Relaxed structures: Fm-3m NbN(100) on Fm-3m NaF(100)

5 cells of NbN(100) on 5 of NaF(100), with [03-1] along [01-3]; the film is strained by +3.2% and +3.2% in the plane and −0.9% along its normal. The learned potential PET-MAD placed the film on the substrate, for up to three pairs of terminations. DFT then relaxed up to 6 Å on each side of the interface, with the rest of the substrate held and the rest of the film rigid, and the same atoms of each slab alone.

The interface (40 F, 30 N, 40 Na and 30 Nb atoms), relaxed in r2SCAN+rVV10:
140
Lattice="3.2144 6.4288 0 -6.4288 3.2144 0 0 0 43.2" pbc="T T F"
Na -1.607 1.605 6.732
F -6.427 3.213 6.696
F -3.212 3.213 6.696
F 0.002 3.213 6.696
Na -4.821 4.819 6.732
Na -1.607 4.819 6.732
Na 1.608 4.819 6.732
F -3.212 6.427 6.696
F 0.002 6.427 6.696
Na -1.607 8.033 6.732
F -1.6 1.611 9.013
Na -6.423 3.217 9.007
Na -3.209 3.217 9.007
Na 0.006 3.217 9.007
F -4.814 4.825 9.013
F -1.6 4.825 9.013
F 1.615 4.825 9.013
Na -3.209 6.432 9.007
Na 0.006 6.432 9.007
F -1.6 8.04 9.013
F 0 0 11.301
Na -1.607 1.607 11.301
F -3.214 3.214 11.301
F 0 3.214 11.301
Na -4.822 4.822 11.301
Na -1.607 4.822 11.301
Na 1.607 4.822 11.301
F -3.214 6.429 11.301
F 0 6.429 11.301
Na -1.607 8.036 11.301
Na 0 0 13.574
F -1.607 1.607 13.574
Na -3.214 3.214 13.574
Na 0 3.214 13.574
F -4.822 4.822 13.574
F -1.607 4.822 13.574
F 1.607 4.822 13.574
Na -3.214 6.429 13.574
Na 0 6.429 13.574
F -1.607 8.036 13.574
F 0 0 15.847
Na -1.607 1.607 15.847
F -3.214 3.214 15.847
F 0 3.214 15.847
Na -4.822 4.822 15.847
Na -1.607 4.822 15.847
Na 1.607 4.822 15.847
F -3.214 6.429 15.847
F 0 6.429 15.847
Na -1.607 8.036 15.847
F -1.614 1.597 18.138
Na -3.216 3.21 18.138
Na -0.005 3.209 18.133
F -4.822 4.815 18.137
F -1.616 4.818 18.142
F 1.604 4.819 18.141
Na -3.222 6.424 18.142
Na -0.004 6.418 18.141
Na 3.209 6.426 18.139
F -1.611 8.03 18.115
Na -1.61 8.019 20.35
Na -1.603 1.6 20.431
F -3.262 3.179 20.443
F -0.005 3.196 20.394
Na -4.824 4.834 20.428
Na -1.614 4.785 20.442
Na 1.568 4.81 20.441
F -3.197 9.596 20.441
F -3.191 6.45 20.457
F -0.035 6.447 20.452
F -1.62 1.601 22.649
F -4.83 4.812 22.656
F -1.611 4.763 22.656
F 1.564 4.809 22.678
Na 3.176 6.388 22.707
Na -3.265 3.216 22.767
Na -0.003 3.169 22.78
Na -3.196 6.4 22.77
Na 0.008 6.431 22.796
F -1.6 7.973 23.343
N 0.107 2.926 25.414
N -4.319 3.634 25.448
N -1.847 5.563 25.568
N 0.738 7.427 25.641
N -3.788 8.073 25.565
Nb -1.539 7.959 25.681
Nb -0.16 0.661 25.824
Nb -1.992 3.362 25.775
Nb 0.414 5.151 25.805
Nb -4.186 5.758 25.791
Nb 0.001 3.061 27.717
Nb -4.532 3.482 27.718
Nb -1.702 5.351 27.739
N -2.294 3.175 27.813
N -4.086 5.828 27.79
Nb 0.562 7.399 27.802
N -1.568 7.628 27.818
Nb -3.605 8.224 27.778
N -0.345 0.829 27.87
N 0.56 5.192 27.886
N 0.056 3.12 29.927
N -4.325 3.437 29.928
N -1.997 5.542 29.938
Nb -0.013 0.832 30.033
Nb -2.087 3.385 29.995
Nb 0.296 5.424 30.036
Nb -4.296 5.704 30.028
Nb -1.36 7.6 30.033
N 0.911 7.57 29.98
N -3.757 8.122 30.023
N -0.228 0.679 32.141
Nb 0.094 2.929 32.141
N -2.156 3.25 32.141
Nb -4.406 3.572 32.141
N 0.415 5.179 32.141
Nb -1.835 5.5 32.141
N -4.085 5.822 32.141
Nb 0.737 7.429 32.141
N -1.513 7.75 32.141
Nb -3.763 8.072 32.141
N 0.104 2.943 34.284
N -4.396 3.586 34.284
N -1.824 5.515 34.284
N 0.747 7.443 34.284
N -3.753 8.086 34.284
Nb -0.216 0.691 34.428
Nb -2.144 3.263 34.428
Nb 0.427 5.192 34.428
Nb -4.073 5.835 34.428
Nb -1.501 7.763 34.428
Nb 0.101 2.936 36.343
Nb -4.399 3.579 36.343
Nb -1.828 5.507 36.343
Nb 0.744 7.436 36.343
Nb -3.756 8.079 36.343
N -0.218 0.688 36.602
N -2.147 3.259 36.602
N 0.425 5.188 36.602
N -4.075 5.831 36.602
N -1.504 7.76 36.602

The strained slab of Fm-3m NbN(100) alone (30 N and 30 Nb atoms), relaxed in r2SCAN+rVV10:
60
Lattice="3.2144 6.4288 0 -6.4288 3.2144 0 0 0 25.6" pbc="T T F"
N -0.402 2.813 7.172
N 0.346 7.246 7.154
N -4.821 3.373 7.291
N 2.266 4.675 7.296
N -2.303 5.287 7.295
Nb -0.599 0.56 7.513
Nb -2.581 2.967 7.476
Nb -0.03 5.125 7.492
Nb -4.681 5.668 7.501
Nb -1.887 7.479 7.525
Nb -0.242 2.593 9.42
Nb 0.147 7.184 9.438
N -2.585 3.051 9.482
Nb -4.966 3.512 9.512
Nb 2.096 4.561 9.48
Nb -2.125 5.451 9.477
N -0.032 4.856 9.58
N -4.386 5.603 9.588
N 2.402 6.806 9.572
N -2.076 7.702 9.589
N -0.337 2.899 11.62
N 0.415 7.295 11.645
Nb -0.523 0.615 11.742
N -4.773 3.221 11.693
N 2.194 4.654 11.747
N -2.463 5.228 11.663
Nb -1.876 7.372 11.75
Nb -2.448 3.006 11.771
Nb -0.209 5.206 11.767
Nb -4.75 5.481 11.767
N -0.722 0.463 13.866
Nb -0.401 2.713 13.866
N -2.651 3.035 13.866
Nb -4.901 3.356 13.866
Nb 2.171 4.642 13.866
N -0.079 4.964 13.866
Nb -2.33 5.285 13.866
N -4.58 5.606 13.866
Nb 0.242 7.214 13.866
N -2.008 7.535 13.866
N -0.391 2.728 16.009
N -4.891 3.371 16.009
N 2.181 4.657 16.009
N -2.319 5.299 16.009
N 0.252 7.228 16.009
Nb -0.71 0.476 16.153
Nb -2.639 3.048 16.153
Nb -0.068 4.976 16.153
Nb -4.568 5.619 16.153
Nb -1.996 7.548 16.153
Nb -0.394 2.721 18.068
Nb -4.894 3.363 18.068
Nb 2.178 4.649 18.068
Nb -2.323 5.292 18.068
Nb 0.249 7.221 18.068
N -0.713 0.473 18.327
N -2.641 3.044 18.327
N -0.07 4.973 18.327
N -4.57 5.616 18.327
N -1.998 7.544 18.327
